Relaxed structures from a DFT study of B at the coincidence interface of Mo(110) with N-terminated TiN(111)

They can include metastable forms and reference structures, such as a clean host or a free molecule. Learned potentials proposed many of the starting structures, and made any amorphous part.

A slab (BMo83N52Ti39), relaxed in r2SCAN with the first 40 atoms held:
175
Lattice="7.2762 2.5725 0 -1.819 12.8626 0 0 0 32.88" pbc="T T F"
Ti 1.447 0.794 12.41
Ti 2.827 3.326 12.444
Ti 5.783 3.336 12.438
Ti 1.125 11.125 12.406
Ti 4.052 11.103 12.439
Ti 2.544 13.684 12.387
Ti 5.472 13.695 12.376
Ti -0.108 3.313 12.483
Ti 4.223 5.902 12.506
Ti -0.28 8.522 12.495
Ti 5.615 8.504 12.55
Ti 1.272 5.947 12.568
Ti 2.655 8.497 12.605
N 1.364 2.379 13.618
N 4.292 2.438 13.577
N 1.12 12.862 13.637
N 5.439 15.36 13.578
N 2.763 4.922 13.72
N 5.657 4.893 13.733
N -0.326 10.363 13.742
N 4.077 12.933 13.737
N -0.099 4.889 13.768
N 4.308 7.502 13.803
N 2.532 10.395 13.789
N 5.403 10.395 13.829
N 1.118 7.726 13.937
Mo 1.327 3.854 15.044
Mo 4.039 3.883 15.068
Mo 5.771 6.43 15.09
Mo 2.882 6.502 15.072
Mo 1.113 11.383 15.127
Mo 5.624 13.909 15.115
Mo 2.06 1.147 15.241
Mo 6.667 3.719 15.226
Mo -0.511 8.806 15.199
Mo 3.935 11.397 15.161
Mo 2.918 13.994 15.183
Mo 0.17 6.25 15.302
Mo 4.79 8.903 15.285
Mo 2.164 9.014 15.379
N 1.363 2.517 6.519
N 4.303 2.508 6.507
N 5.698 5.094 6.538
N -0.303 10.194 6.533
N 1.09 12.778 6.503
N 4.032 12.771 6.515
N 5.425 15.36 6.5
N -0.176 5.085 6.577
N 2.76 5.092 6.558
N 1.231 7.635 6.587
N 4.165 7.645 6.587
N 2.636 10.193 6.555
N 5.572 10.198 6.574
Ti -0.105 1.63 7.283
Ti 2.834 1.625 7.273
Ti 1.299 4.21 7.331
Ti 4.235 4.208 7.304
Ti -0.384 11.911 7.28
Ti 2.557 11.912 7.297
Ti 5.498 11.915 7.321
Ti 3.952 14.485 7.273
Ti -0.235 6.782 7.385
Ti 2.702 6.784 7.379
Ti 5.639 6.787 7.36
Ti 1.163 9.346 7.35
Ti 4.104 9.35 7.372
N 1.432 0.797 8.807
N 2.82 3.378 8.849
N 5.766 3.375 8.823
N 1.158 11.055 8.845
N 2.554 13.647 8.806
N 5.497 13.635 8.82
N -0.118 3.372 8.877
N 1.287 5.933 8.917
N 4.218 5.938 8.902
N -0.246 8.485 8.899
N 2.691 8.492 8.92
N 5.625 8.498 8.921
N 4.093 11.053 8.874
Ti 1.372 2.464 9.946
Ti 5.439 15.339 9.95
Ti 4.321 2.475 9.951
Ti 5.705 5.049 9.968
Ti 2.761 5.056 10.002
Ti -0.303 10.202 9.984
Ti 2.642 10.196 10.017
Ti 5.59 10.205 10.05
Ti 1.105 12.768 9.954
Ti 4.034 12.773 9.964
Ti -0.167 5.067 10.06
Ti 1.248 7.635 10.095
Ti 4.176 7.643 10.088
N -0.066 1.634 11.197
N 2.874 1.64 11.173
N 4.272 4.204 11.227
N -0.345 11.934 11.176
N 2.589 11.936 11.207
N 5.525 11.935 11.243
N 3.993 14.505 11.169
N 1.329 4.204 11.272
N -0.211 6.778 11.333
N 2.729 6.773 11.337
N 5.67 6.769 11.3
N 1.194 9.359 11.295
N 4.12 9.353 11.33
Mo 2.981 2.508 17.342
Mo 5.73 2.489 17.341
Mo 0.259 2.511 17.375
Mo 2.102 5.074 17.386
Mo 4.808 5.092 17.379
Mo -0.622 12.754 17.377
Mo 2.092 12.762 17.405
Mo 4.813 12.763 17.419
Mo -0.646 5.048 17.47
Mo 1.178 7.626 17.494
Mo 3.909 7.621 17.479
Mo 0.25 10.209 17.452
Mo 2.996 10.231 17.519
Mo 5.72 10.217 17.49
Mo 2.087 1.21 19.618
Mo 1.197 3.769 19.64
Mo 3.929 3.771 19.627
Mo 6.643 3.776 19.617
Mo 5.737 6.337 19.65
Mo 2.98 14.068 19.641
Mo 0.277 6.337 19.676
Mo 3.007 6.339 19.665
Mo -0.661 8.922 19.678
Mo 2.069 8.926 19.695
Mo 4.815 8.915 19.697
Mo -1.578 11.502 19.66
Mo 1.143 11.506 19.67
Mo 3.881 11.503 19.672
Mo 0.272 2.484 21.86
Mo 3.005 2.501 21.86
Mo 5.723 2.488 21.903
Mo -0.633 5.056 21.883
Mo 2.099 5.059 21.866
Mo 4.833 5.052 21.877
Mo 1.167 7.638 21.899
Mo 3.907 7.626 21.877
Mo 0.253 10.229 21.916
Mo 2.977 10.206 21.88
Mo 5.722 10.215 21.882
Mo -0.654 12.787 21.88
Mo 2.075 12.796 21.883
Mo 4.804 12.795 21.885
Mo 2.128 1.232 24.053
Mo 1.192 3.783 24.111
Mo 3.923 3.784 24.123
Mo 6.67 3.778 24.14
Mo 0.27 6.343 24.12
Mo 3 6.346 24.119
Mo 5.728 6.353 24.117
Mo 2.065 8.914 24.131
Mo 4.802 8.914 24.119
Mo 3.853 11.479 24.061
Mo 3.012 14.081 24.148
Mo -0.687 8.927 24.151
Mo -1.556 11.501 24.164
Mo 1.148 11.491 24.157
Mo 0.32 2.532 26.223
Mo 5.816 2.579 26.219
Mo -0.636 5.064 26.248
Mo 0.171 10.129 26.223
Mo 5.672 10.174 26.225
Mo 3.037 2.61 26.263
Mo 2.114 5.075 26.263
Mo 4.84 5.114 26.252
Mo 1.159 7.594 26.253
Mo 3.888 7.627 26.264
Mo 2.952 10.096 26.267
Mo 4.373 12.511 26.261
Mo -0.21 13.053 26.257
B -1.557 11.498 26.63

A slab (BMo83N52Ti39), relaxed in r2SCAN with the first 40 atoms held:
175
Lattice="7.2762 2.5725 0 -1.819 12.8626 0 0 0 32.88" pbc="T T F"
Ti 1.447 0.794 12.41
Ti 2.827 3.326 12.444
Ti 5.783 3.336 12.438
Ti 1.125 11.125 12.406
Ti 4.052 11.103 12.439
Ti 2.544 13.684 12.387
Ti 5.472 13.695 12.376
Ti -0.108 3.313 12.483
Ti 4.223 5.902 12.506
Ti -0.28 8.522 12.495
Ti 5.615 8.504 12.55
Ti 1.272 5.947 12.568
Ti 2.655 8.497 12.605
N 1.364 2.379 13.618
N 4.292 2.438 13.577
N 1.12 12.862 13.637
N 5.439 15.36 13.578
N 2.763 4.922 13.72
N 5.657 4.893 13.733
N -0.326 10.363 13.742
N 4.077 12.933 13.737
N -0.099 4.889 13.768
N 4.308 7.502 13.803
N 2.532 10.395 13.789
N 5.403 10.395 13.829
N 1.118 7.726 13.937
Mo 1.327 3.854 15.044
Mo 4.039 3.883 15.068
Mo 5.771 6.43 15.09
Mo 2.882 6.502 15.072
Mo 1.113 11.383 15.127
Mo 5.624 13.909 15.115
Mo 2.06 1.147 15.241
Mo 6.667 3.719 15.226
Mo -0.511 8.806 15.199
Mo 3.935 11.397 15.161
Mo 2.918 13.994 15.183
Mo 0.17 6.25 15.302
Mo 4.79 8.903 15.285
Mo 2.164 9.014 15.379
B 4.11 9.327 6.054
N 1.382 2.521 6.519
N 4.32 2.509 6.507
N 2.768 5.13 6.547
N 5.7 5.126 6.523
N 4.142 7.9 6.502
N 2.865 10.037 6.486
N -0.284 10.14 6.515
N 5.348 10.056 6.486
N 1.132 12.736 6.495
N 4.051 12.746 6.501
N 5.445 15.352 6.502
N -0.183 5.088 6.557
N 1.202 7.62 6.557
Ti -0.092 1.632 7.288
Ti 2.853 1.608 7.279
Ti 1.315 4.205 7.348
Ti 4.243 4.21 7.314
Ti 5.631 6.799 7.325
Ti 1.181 9.319 7.339
Ti -0.371 11.892 7.289
Ti 2.589 11.878 7.276
Ti 5.491 11.886 7.294
Ti 3.964 14.489 7.294
Ti -0.262 6.757 7.361
Ti 2.693 6.8 7.356
Ti 4.13 9.333 8.088
N 1.438 0.787 8.774
N -0.119 3.375 8.836
N 2.822 3.381 8.813
N 5.768 3.372 8.787
N -0.258 8.474 8.845
N 1.182 11.032 8.798
N 2.56 13.636 8.773
N 5.504 13.626 8.785
N 1.286 5.936 8.87
N 4.216 5.964 8.854
N 5.657 8.479 8.936
N 4.096 11.087 8.899
N 2.653 8.463 8.952
Ti 5.442 15.345 9.948
Ti 1.371 2.468 9.957
Ti 4.315 2.48 9.955
Ti 5.707 5.043 9.97
Ti 2.763 5.051 10.001
Ti -0.307 10.208 9.977
Ti 1.102 12.776 9.95
Ti 4.034 12.767 9.967
Ti -0.171 5.068 10.05
Ti 1.255 7.637 10.092
Ti 2.588 10.226 10.136
Ti 4.18 7.588 10.197
Ti 5.641 10.23 10.165
N -0.067 1.628 11.188
N 2.872 1.639 11.167
N 4.27 4.202 11.216
N -0.346 11.935 11.167
N 2.583 11.959 11.225
N 3.994 14.512 11.168
N 1.331 4.197 11.268
N 5.69 6.754 11.316
N 1.172 9.352 11.316
N 5.53 11.957 11.258
N -0.193 6.767 11.36
N 2.714 6.757 11.355
N 4.121 9.353 11.371
Mo 2.981 2.506 17.338
Mo 5.728 2.489 17.34
Mo 0.258 2.512 17.375
Mo 2.099 5.074 17.388
Mo 4.807 5.092 17.384
Mo -0.624 12.756 17.374
Mo 2.095 12.762 17.406
Mo 4.816 12.762 17.416
Mo -0.646 5.048 17.468
Mo 1.176 7.623 17.495
Mo 3.908 7.619 17.483
Mo 0.255 10.207 17.453
Mo 3 10.229 17.519
Mo 5.719 10.215 17.494
Mo 2.083 1.206 19.626
Mo 1.201 3.771 19.637
Mo 3.922 3.775 19.626
Mo 6.642 3.777 19.619
Mo 2.977 14.07 19.645
Mo 0.274 6.337 19.682
Mo 3.008 6.34 19.664
Mo 5.739 6.336 19.655
Mo -0.66 8.916 19.677
Mo 2.078 8.92 19.694
Mo 4.817 8.911 19.697
Mo -1.58 11.502 19.652
Mo 1.146 11.499 19.662
Mo 3.882 11.502 19.679
Mo 0.26 2.484 21.861
Mo 2.983 2.489 21.876
Mo 5.709 2.482 21.882
Mo 2.092 5.046 21.887
Mo -0.637 5.056 21.89
Mo 4.813 5.056 21.865
Mo 1.181 7.629 21.895
Mo 3.909 7.628 21.897
Mo 0.266 10.218 21.883
Mo 2.995 10.209 21.888
Mo 5.723 10.216 21.901
Mo -0.653 12.788 21.865
Mo 2.085 12.804 21.882
Mo 4.815 12.791 21.886
Mo 6.64 3.79 24.05
Mo 2.104 1.187 24.102
Mo 1.192 3.777 24.11
Mo 3.938 3.763 24.126
Mo 0.268 6.345 24.138
Mo 3.002 6.346 24.139
Mo 5.744 6.346 24.149
Mo -0.662 8.917 24.116
Mo 4.807 8.915 24.143
Mo -1.578 11.524 24.12
Mo 1.159 11.486 24.061
Mo 3.865 11.511 24.133
Mo 2.992 14.069 24.146
Mo 2.065 8.92 24.155
Mo 0.354 2.433 26.229
Mo 3.064 2.571 26.187
Mo 2.111 5.063 26.234
Mo 4.876 5.052 26.21
Mo 2.928 10.216 26.214
Mo 5.693 10.2 26.235
Mo 0.165 10.253 26.235
Mo 4.74 12.682 26.2
Mo -0.634 5.05 26.259
Mo 1.169 7.642 26.257
Mo 3.907 7.631 26.257
Mo 0.592 12.754 26.4
Mo 5.357 15.377 26.405

A slab (BMo83N52Ti39), relaxed in r2SCAN with the first 40 atoms held:
175
Lattice="7.2762 2.5725 0 -1.819 12.8626 0 0 0 32.88" pbc="T T F"
Ti 1.447 0.794 12.41
Ti 2.827 3.326 12.444
Ti 5.783 3.336 12.438
Ti 1.125 11.125 12.406
Ti 4.052 11.103 12.439
Ti 2.544 13.684 12.387
Ti 5.472 13.695 12.376
Ti -0.108 3.313 12.483
Ti 4.223 5.902 12.506
Ti -0.28 8.522 12.495
Ti 5.615 8.504 12.55
Ti 1.272 5.947 12.568
Ti 2.655 8.497 12.605
N 1.364 2.379 13.618
N 4.292 2.438 13.577
N 1.12 12.862 13.637
N 5.439 15.36 13.578
N 2.763 4.922 13.72
N 5.657 4.893 13.733
N -0.326 10.363 13.742
N 4.077 12.933 13.737
N -0.099 4.889 13.768
N 4.308 7.502 13.803
N 2.532 10.395 13.789
N 5.403 10.395 13.829
N 1.118 7.726 13.937
Mo 1.327 3.854 15.044
Mo 4.039 3.883 15.068
Mo 5.771 6.43 15.09
Mo 2.882 6.502 15.072
Mo 1.113 11.383 15.127
Mo 5.624 13.909 15.115
Mo 2.06 1.147 15.241
Mo 6.667 3.719 15.226
Mo -0.511 8.806 15.199
Mo 3.935 11.397 15.161
Mo 2.918 13.994 15.183
Mo 0.17 6.25 15.302
Mo 4.79 8.903 15.285
Mo 2.164 9.014 15.379
N 1.363 2.516 6.519
N 4.303 2.508 6.507
N 5.698 5.094 6.538
N -0.303 10.194 6.533
N 1.09 12.778 6.503
N 4.032 12.771 6.515
N 5.425 15.36 6.5
N -0.176 5.085 6.577
N 2.76 5.092 6.558
N 1.23 7.635 6.587
N 4.165 7.645 6.587
N 2.635 10.193 6.555
N 5.572 10.198 6.574
Ti -0.105 1.63 7.283
Ti 2.834 1.625 7.273
Ti 1.299 4.21 7.331
Ti 4.235 4.208 7.304
Ti -0.384 11.911 7.28
Ti 2.557 11.912 7.297
Ti 5.498 11.915 7.321
Ti 3.952 14.485 7.273
Ti -0.235 6.782 7.385
Ti 2.702 6.784 7.379
Ti 5.639 6.787 7.36
Ti 1.163 9.346 7.35
Ti 4.104 9.349 7.372
N 1.431 0.797 8.807
N 2.819 3.378 8.849
N 5.766 3.375 8.823
N 1.159 11.055 8.845
N 2.554 13.647 8.806
N 5.496 13.635 8.82
N -0.118 3.372 8.877
N 1.287 5.933 8.917
N 4.218 5.938 8.901
N -0.246 8.486 8.899
N 2.691 8.491 8.92
N 5.625 8.498 8.921
N 4.093 11.053 8.873
Ti 1.373 2.464 9.946
Ti 5.44 15.339 9.949
Ti 4.321 2.474 9.951
Ti 5.705 5.048 9.968
Ti 2.761 5.056 10.002
Ti -0.303 10.2 9.984
Ti 2.643 10.196 10.017
Ti 5.591 10.204 10.05
Ti 1.105 12.768 9.954
Ti 4.034 12.773 9.964
Ti -0.167 5.066 10.06
Ti 1.249 7.634 10.095
Ti 4.177 7.643 10.089
N -0.066 1.633 11.197
N 2.874 1.64 11.173
N 4.273 4.204 11.227
N -0.345 11.934 11.176
N 2.589 11.936 11.207
N 5.526 11.936 11.243
N 3.993 14.505 11.169
N 1.328 4.203 11.272
N -0.211 6.778 11.333
N 2.729 6.773 11.337
N 5.67 6.769 11.3
N 1.194 9.359 11.295
N 4.12 9.353 11.33
Mo 2.982 2.511 17.34
Mo 5.729 2.49 17.341
Mo 0.259 2.513 17.376
Mo 2.1 5.075 17.387
Mo 4.808 5.094 17.38
Mo -0.623 12.754 17.375
Mo 2.093 12.761 17.408
Mo 4.815 12.76 17.417
Mo -0.645 5.049 17.472
Mo 1.18 7.623 17.496
Mo 3.911 7.621 17.482
Mo 0.252 10.207 17.453
Mo 2.999 10.228 17.518
Mo 5.721 10.215 17.492
Mo 2.083 1.21 19.62
Mo 1.198 3.771 19.64
Mo 3.922 3.775 19.625
Mo 6.641 3.78 19.613
Mo 2.981 14.072 19.634
Mo 0.278 6.339 19.682
Mo 3.009 6.34 19.67
Mo 5.739 6.339 19.654
Mo -0.655 8.919 19.677
Mo 2.08 8.924 19.695
Mo 4.816 8.916 19.702
Mo -1.577 11.501 19.65
Mo 1.151 11.5 19.663
Mo 3.888 11.504 19.674
Mo 0.273 2.486 21.874
Mo 3.002 2.497 21.866
Mo 5.721 2.498 21.877
Mo -0.63 5.056 21.89
Mo 2.098 5.055 21.882
Mo 4.828 5.054 21.879
Mo 1.18 7.635 21.899
Mo 3.912 7.63 21.895
Mo 0.263 10.218 21.89
Mo 2.991 10.215 21.9
Mo 5.722 10.218 21.904
Mo -0.657 12.784 21.866
Mo 2.079 12.797 21.867
Mo 4.807 12.789 21.884
Mo 2.086 1.205 24.078
Mo 1.184 3.776 24.13
Mo 3.902 3.768 24.126
Mo 6.63 3.76 24.131
Mo 0.275 6.345 24.136
Mo 3.004 6.345 24.14
Mo 5.725 6.345 24.138
Mo -0.635 8.932 24.131
Mo 2.093 8.927 24.147
Mo 4.827 8.924 24.126
Mo -1.546 11.5 24.123
Mo 1.177 11.515 24.117
Mo 2.988 14.062 24.116
Mo 3.883 11.521 24.155
B 1.68 13.069 25.789
Mo 3.004 2.41 26.221
Mo 0.288 2.474 26.226
Mo 5.743 2.494 26.224
Mo 1.163 7.638 26.247
Mo 0.235 10.228 26.241
Mo 3.033 10.183 26.217
Mo -0.574 12.802 26.228
Mo 4.876 12.789 26.217
Mo 4.817 5.044 26.258
Mo -0.652 5.064 26.255
Mo 2.114 5.063 26.254
Mo 3.906 7.652 26.258
Mo 5.729 10.216 26.25
